Relaxed surfaces of K3NaO (Pm-3m)

Miller indices refer to the conventional cell with roughly a = 5.3 Å. A slab's termination, or an adsorbate's site, needn't be the most stable one. Unless it was free, the lattice is the bulk crystal's, which may come from another functional.

A (210) slab (36 K, 12 Na and 12 O atoms), relaxed in r2SCAN with the first 24 atoms held:
60
Lattice="11.1029 0 0 0 12.4134 0 0 0 30.456" pbc="T T F"
K 2.776 3.724 12.745
K 8.327 3.724 12.745
Na 0 9.931 12.745
Na 5.551 9.931 12.745
K 0 1.241 13.987
O 2.776 1.241 13.987
K 5.551 1.241 13.987
O 8.327 1.241 13.987
K 2.776 7.448 13.987
K 8.327 7.448 13.987
Na 0 4.965 15.228
Na 5.551 4.965 15.228
K 2.776 11.172 15.228
K 8.327 11.172 15.228
K 2.776 2.483 16.469
K 8.327 2.483 16.469
K 0 8.689 16.469
O 2.776 8.689 16.469
K 5.551 8.689 16.469
O 8.327 8.689 16.469
Na 0 0 17.711
Na 5.551 0 17.711
K 2.776 6.207 17.711
K 8.327 6.207 17.711
Na 0.001 7.733 7.167
K 2.205 11.55 7.977
K 8.898 11.551 7.976
K 5.552 9.447 8.619
Na 0.001 2.363 9.209
K 2.965 5.075 9.225
K 8.14 5.075 9.224
O 3.732 10.863 9.708
O 7.371 10.864 9.707
Na 5.551 12.092 9.839
K 2.641 8.641 10.478
K 8.462 8.641 10.476
K 0 6.11 11.438
O 2.813 6.141 11.495
O 8.291 6.141 11.495
K 2.708 0.021 11.632
K 8.395 0.021 11.631
K 5.552 6.146 11.645
K 0 3.784 18.811
K 2.844 9.91 18.825
K 8.259 9.91 18.824
O 2.739 3.789 18.961
K 5.552 3.821 19.018
O 8.364 3.789 18.961
K 2.91 1.29 19.98
K 8.193 1.29 19.978
Na 0 10.252 20.617
O 1.819 11.48 20.749
O 9.284 11.481 20.748
K 2.588 4.856 21.232
K 8.516 4.856 21.231
Na 5.552 7.567 21.247
K 0 0.484 21.837
K 3.346 10.793 22.48
K 7.757 10.794 22.479
Na 5.552 2.198 23.289

A (210) slab (18 K, 6 Na and 6 O atoms), relaxed in r2SCAN with the first 10 atoms held:
30
Lattice="5.5514 0 0 0 12.4134 0 0 0 29.2147" pbc="T T F"
K 2.776 3.724 12.745
Na 0 9.931 12.745
K 0 1.241 13.987
O 2.776 1.241 13.987
K 2.776 7.448 13.987
Na 0 4.965 15.228
K 2.776 11.172 15.228
K 2.776 2.483 16.469
K 0 8.689 16.469
O 2.776 8.689 16.469
Na 0 7.524 6.87
K 2.776 11.248 7.091
Na 0 2.451 8.698
K 2.776 5.202 9.199
K 0 11.001 9.368
O 2.776 10.973 9.47
K 2.776 8.58 10.273
K 2.776 0.193 11.443
K 0 6.145 11.506
O 2.776 6.114 11.534
K 2.776 6.335 17.737
Na 0 12.308 17.954
K 0 3.866 18.824
O 2.776 3.867 18.93
K 2.776 9.805 19.036
K 2.776 1.381 20.047
O 2.776 11.494 20.879
K 2.776 4.886 21.171
Na 0 7.549 21.2
K 0 11.356 21.585

A (111) slab (30 K, 10 Na and 10 O atoms), relaxed in r2SCAN:
50
Lattice="7.8509 0 0 0 13.5982 0 0 0 31.5856" pbc="T T F"
Na 3.925 11.259 7.721
Na 0 4.735 8.13
K 3.925 4.189 9.46
K 1.79 8.204 9.517
K 6.061 8.204 9.517
K 2.019 1.095 9.551
K 5.832 1.095 9.551
K 0 11.417 9.581
O 0 0.09 10.532
O 3.925 2.218 11.004
O 0 9.159 10.979
K 1.88 3.326 12.509
K 5.971 3.326 12.509
K 0 6.733 12.537
Na 3.925 6.773 12.468
Na 0 0.007 12.618
K 1.976 10.298 12.636
K 5.875 10.298 12.636
K 3.925 13.564 12.593
O 0 4.52 14.029
O 3.925 11.35 14.157
K 1.956 5.641 15.716
K 5.895 5.641 15.716
K 0 2.266 15.793
Na 3.925 2.266 15.793
Na 0 9.065 15.793
K 3.925 9.065 15.793
K 1.956 12.489 15.87
K 5.895 12.489 15.87
O 3.925 6.781 17.429
O 0 0.013 17.557
K 1.976 7.832 18.949
K 5.875 7.832 18.949
Na 0 4.526 18.968
K 3.925 4.566 18.993
K 0 11.397 19.049
K 1.88 1.207 19.077
K 5.971 1.207 19.077
Na 3.925 11.358 19.118
O 3.925 2.315 20.582
O 0 8.972 20.607
O 0 4.442 21.054
K 2.019 3.438 22.035
K 5.832 3.438 22.035
K 0 6.713 22.004
K 3.925 0.344 22.126
K 1.79 9.927 22.069
K 6.061 9.927 22.069
Na 0 13.396 23.455
Na 3.925 6.872 23.864

A (221) slab (18 K, 6 Na and 6 O atoms), relaxed in r2SCAN with the first 10 atoms held:
30
Lattice="7.8509 0 0 3.9255 11.7764 0 0 0 25.7376" pbc="T T F"
Na 3.925 9.159 11.481
K 7.851 9.159 11.481
O 3.925 0 12.406
K 1.963 5.888 12.406
K 5.888 5.888 12.406
K 3.925 2.617 13.331
Na 7.851 2.617 13.331
O 3.925 5.234 14.257
K 5.888 11.122 14.257
K 9.814 11.122 14.257
K 3.925 11.137 7.008
Na 7.851 10.723 7.336
Na 3.925 3.13 7.855
K 6.067 7.04 8.859
K 9.635 7.04 8.859
K 7.851 3.843 9.793
O 7.851 6.466 10.579
K 2.045 0.652 10.702
K 5.806 0.652 10.702
O 7.851 1.93 11.351
K 3.925 7.781 15.096
O 7.851 3.292 15.338
Na 7.851 7.699 15.514
K 2.056 4.532 15.986
K 5.795 4.532 15.986
O 3.925 10.525 16.12
K 7.851 1.344 16.858
K 5.698 9.921 17.775
K 10.004 9.921 17.775
Na 3.925 1.56 18.502

A (221) slab (18 K, 6 Na and 6 O atoms), relaxed in r2SCAN with the first 10 atoms held:
30
Lattice="7.8509 0 0 3.9255 11.7764 0 0 0 25.7376" pbc="T T F"
Na 3.925 9.159 11.481
K 7.851 9.159 11.481
O 3.925 0 12.406
K 1.963 5.888 12.406
K 5.888 5.888 12.406
K 3.925 2.617 13.331
Na 7.851 2.617 13.331
O 3.925 5.234 14.257
K 5.888 11.122 14.257
K 9.814 11.122 14.257
K 3.923 11.268 7.007
Na 7.848 10.767 7.266
Na 3.925 3.155 7.835
K 6.064 7.049 8.851
K 9.64 7.049 8.851
K 7.851 3.871 9.785
O 7.852 6.487 10.565
K 2.046 0.666 10.71
K 5.804 0.666 10.71
O 7.851 1.955 11.336
K 3.925 7.784 15.105
O 7.851 3.281 15.338
Na 7.851 7.703 15.491
K 2.054 4.526 15.988
K 5.797 4.526 15.989
O 3.925 10.502 16.104
K 7.851 1.33 16.855
K 5.693 9.912 17.78
K 10.008 9.912 17.78
Na 3.925 1.539 18.473

A (211) slab (18 K, 6 Na and 6 O atoms), relaxed in r2SCAN with the first 12 atoms held:
30
Lattice="7.8509 0 0 0 9.6154 0 0 0 29.1582" pbc="T T F"
K 1.963 3.205 12.313
K 5.888 3.205 12.313
O 0 1.603 13.446
Na 0 6.41 13.446
K 3.925 6.41 13.446
K 1.963 0 14.579
K 5.888 0 14.579
K 0 3.205 15.712
Na 3.925 3.205 15.712
O 3.925 8.013 15.712
K 1.963 6.41 16.845
K 5.888 6.41 16.845
K 0.977 8.663 7.501
Na 7.687 3.065 7.957
Na 5.739 9.217 9.028
K 3.739 3.264 9.157
O 7.56 8.022 9.466
K 5.882 6.159 10.034
K 1.879 6.449 10.164
O 3.837 4.772 11.189
K 0.284 0.151 11.267
K 4.209 9.464 17.891
O 7.763 4.843 17.969
K 5.805 3.166 18.994
K 1.956 3.456 19.124
O 3.635 1.593 19.692
K 7.664 6.352 20.001
Na 1.813 0.398 20.13
Na 3.762 6.55 21.201
K 4.902 0.952 21.657
